Relaxed structures: In0.25Ga0.75As0.125Sb0.875/In0.5Al0.5As0.625Sb0.375 on GaSb(001)

Each layer is strained to the substrate's lattice, and an alloy is one quasirandom cell.

A superlattice of the two layers (Al10As18Ga18In20Sb30), relaxed in r2SCAN:
96
Lattice="8.6394 0 0 0 8.6394 0 0 0 36.5369" pbc="T T T"
Ga 4.35 4.311 0.808
Ga 4.331 0.022 0.89
In 8.636 4.368 0.892
In 0.018 8.604 0.907
Sb 2.281 4.328 2.444
Sb 2.254 0.003 2.521
Sb 6.415 0.011 2.54
Sb 6.383 4.316 2.472
Ga 2.133 2.193 4.01
Ga 6.541 2.204 4.037
Ga 6.426 6.445 4.006
Ga 2.238 6.458 3.979
As 0.02 2.272 5.382
Sb 0.027 6.372 5.418
Sb 4.331 2.174 5.513
Sb 4.313 6.451 5.583
In 8.623 0.107 6.904
Ga 4.338 0.021 7.001
Ga 0.07 4.209 6.968
Ga 4.238 4.276 7.081
As 2.15 4.202 8.416
Sb 2.242 0.093 8.517
Sb 6.477 4.294 8.508
Sb 6.397 0.009 8.598
Ga 2.216 2.274 9.977
In 2.201 6.348 9.971
Ga 6.43 2.183 10.08
Ga 6.42 6.444 10.064
Sb 0.028 2.179 11.436
Sb 8.563 6.464 11.528
Sb 4.3 2.211 11.643
Sb 4.375 6.44 11.752
In 0 0.029 13.176
Ga 4.319 0.051 13.201
In 8.626 4.292 13.204
Ga 4.328 4.276 13.29
Sb 2.235 0.032 14.81
Sb 6.402 0.046 14.832
Sb 2.209 4.287 14.856
Sb 6.424 4.275 14.866
Ga 2.196 6.499 16.283
Ga 6.435 6.48 16.297
Ga 2.087 2.136 16.415
Ga 6.55 2.161 16.434
Sb 0.003 6.496 17.737
As 8.638 2.12 17.805
Sb 4.304 6.419 17.844
Sb 4.315 2.209 17.877
In 0.068 4.244 19.38
Al 4.219 4.321 19.429
In 8.6 0.048 19.474
In 4.347 8.625 19.521
As 2.156 0.019 20.944
As 2.257 4.309 20.882
Sb 6.371 4.394 20.948
As 6.467 8.577 21.085
In 2.276 2.162 22.443
In 2.249 6.487 22.414
Al 6.351 6.557 22.496
In 6.364 2.117 22.572
Sb 8.557 6.416 23.951
As 4.384 6.519 24.003
Sb 0.043 2.229 24.09
As 4.274 2.136 24.158
Al 4.263 4.361 25.332
Al 4.318 8.611 25.44
Al 0.102 4.371 25.577
In 8.618 8.595 25.669
As 2.252 4.44 26.807
Sb 6.424 4.324 26.899
As 2.333 8.533 26.899
As 6.282 8.635 26.997
In 2.279 2.176 28.269
Al 2.315 6.475 28.251
Al 6.316 2.084 28.359
Al 6.321 6.553 28.36
As 4.283 6.393 29.744
Sb 0.03 6.518 29.654
Sb 8.554 2.115 29.787
As 4.384 2.238 29.853
Al 4.27 4.346 31.159
In 4.314 8.602 31.236
In 0.067 4.364 31.405
In 8.626 8.581 31.522
As 2.364 4.331 32.716
Sb 6.301 4.437 32.843
As 2.258 8.637 32.844
As 6.361 8.525 32.911
In 2.36 2.191 34.286
In 2.377 6.46 34.31
In 6.322 2.087 34.359
Al 6.275 6.577 34.41
Sb 8.583 6.487 35.683
Sb 0.038 2.165 35.796
As 4.403 6.512 36.033
As 4.321 2.143 36.057
